Relaxed structures from a DFT study of Sc at the (10-11)[1-210] symmetric tilt grain boundary in hcp Ru

They can include metastable forms and reference structures, such as a clean host or a free molecule. Learned potentials proposed many of the starting structures, and made any amorphous part.

A slab (Ru140Sc), relaxed in r2SCAN with the first 20 atoms held:
141
Lattice="6.7603 -4.8633 0 6.7603 4.8633 0 0 0 39.89" pbc="T T F"
Ru 7.432 -4.081 17.035
Ru 3.376 0.782 17.035
Ru 6.08 0.782 17.035
Ru 8.784 0.782 17.035
Ru 11.488 0.782 17.035
Ru 6.08 -2.662 18.92
Ru 8.784 -2.662 18.92
Ru 2.024 -0.418 18.92
Ru 4.728 -0.418 18.92
Ru 7.432 -0.418 18.92
Ru 10.136 -0.418 18.92
Ru 12.84 -0.418 18.92
Ru 4.728 2.201 18.92
Ru 7.432 2.201 18.92
Ru 10.136 2.201 18.92
Ru 7.432 -4.086 20.806
Ru 3.376 0.777 20.806
Ru 6.08 0.777 20.806
Ru 8.784 0.777 20.806
Ru 11.488 0.777 20.806
Sc 8.787 -2.352 4.845
Ru 2.024 -0.739 6.479
Ru 4.749 -0.712 6.501
Ru 7.412 -0.698 6.474
Ru 10.156 -0.697 6.475
Ru 6.06 4.151 6.501
Ru 4.72 -3.358 6.779
Ru 7.417 -3.395 6.767
Ru 3.391 1.467 6.766
Ru 6.087 1.506 6.78
Ru 8.783 1.498 6.774
Ru 3.38 -1.838 8.438
Ru 6.088 -1.837 8.44
Ru 8.783 -1.846 8.407
Ru 4.718 3.027 8.44
Ru 7.426 3.025 8.438
Ru 2.023 0.382 8.761
Ru 4.743 0.392 8.792
Ru 7.438 0.423 8.791
Ru 10.127 0.423 8.791
Ru 12.823 0.393 8.792
Ru 4.725 -2.979 10.521
Ru 7.432 -2.984 10.509
Ru 3.375 1.879 10.509
Ru 6.081 1.884 10.521
Ru 8.783 1.873 10.51
Ru 6.076 -0.736 10.849
Ru 8.784 -0.747 10.845
Ru 11.492 -0.736 10.849
Ru 3.371 -0.74 10.856
Ru 7.437 4.123 10.855
Ru 6.081 -4.104 12.553
Ru 2.024 0.756 12.554
Ru 4.727 0.759 12.553
Ru 7.431 0.752 12.552
Ru 10.137 0.752 12.552
Ru 4.727 -1.864 12.905
Ru 7.434 -1.865 12.904
Ru 10.134 -1.865 12.905
Ru 6.08 3 12.905
Ru 8.784 2.998 12.907
Ru 0.671 -0.378 14.626
Ru 3.376 -0.379 14.626
Ru 6.08 -0.38 14.624
Ru 8.784 -0.381 14.624
Ru 11.487 -0.379 14.624
Ru 6.079 -2.995 14.941
Ru 8.784 -2.997 14.943
Ru 4.729 1.868 14.942
Ru 7.432 1.868 14.943
Ru 10.136 1.868 14.943
Ru 4.727 -1.507 16.642
Ru 7.431 -1.507 16.642
Ru 10.136 -1.507 16.642
Ru 6.08 3.357 16.642
Ru 8.783 3.356 16.642
Ru 4.728 -1.509 21.198
Ru 7.432 -1.509 21.198
Ru 10.136 -1.509 21.198
Ru 6.08 3.354 21.198
Ru 8.784 3.355 21.198
Ru 6.08 -2.999 22.897
Ru 8.785 -2.999 22.897
Ru 4.728 1.865 22.897
Ru 7.432 1.864 22.897
Ru 10.137 1.864 22.897
Ru 0.672 -0.382 23.218
Ru 3.376 -0.382 23.218
Ru 6.08 -0.382 23.218
Ru 8.784 -0.382 23.218
Ru 11.488 -0.382 23.218
Ru 4.728 -1.869 24.939
Ru 7.432 -1.869 24.939
Ru 10.136 -1.869 24.939
Ru 6.08 2.994 24.939
Ru 8.784 2.994 24.939
Ru 6.08 -4.112 25.283
Ru 2.023 0.751 25.283
Ru 4.727 0.751 25.283
Ru 7.432 0.751 25.283
Ru 10.136 0.751 25.283
Ru 3.376 -0.741 26.991
Ru 6.08 -0.741 26.991
Ru 8.784 -0.741 26.991
Ru 11.488 -0.741 26.991
Ru 7.432 4.123 26.991
Ru 4.728 -2.986 27.335
Ru 7.432 -2.986 27.335
Ru 3.376 1.877 27.335
Ru 6.08 1.877 27.335
Ru 8.784 1.877 27.335
Ru 2.024 0.383 29.038
Ru 4.728 0.383 29.038
Ru 7.432 0.383 29.038
Ru 10.136 0.383 29.038
Ru 12.84 0.383 29.038
Ru 3.375 -1.861 29.379
Ru 6.079 -1.861 29.379
Ru 8.783 -1.861 29.379
Ru 4.727 3.003 29.379
Ru 7.431 3.003 29.379
Ru 4.726 -3.342 31.128
Ru 7.43 -3.342 31.128
Ru 3.374 1.521 31.128
Ru 6.078 1.521 31.128
Ru 8.782 1.521 31.128
Ru 2.023 -0.716 31.452
Ru 4.727 -0.716 31.452
Ru 7.431 -0.716 31.452
Ru 10.135 -0.716 31.452
Ru 6.079 4.147 31.452
Ru 3.375 -2.251 33.109
Ru 6.079 -2.251 33.109
Ru 8.783 -2.251 33.109
Ru 4.727 2.612 33.109
Ru 7.431 2.612 33.109
Ru 0.672 0.405 33.389
Ru 3.376 0.405 33.389
Ru 6.08 0.405 33.389
Ru 8.784 0.405 33.389
Ru 11.488 0.405 33.389
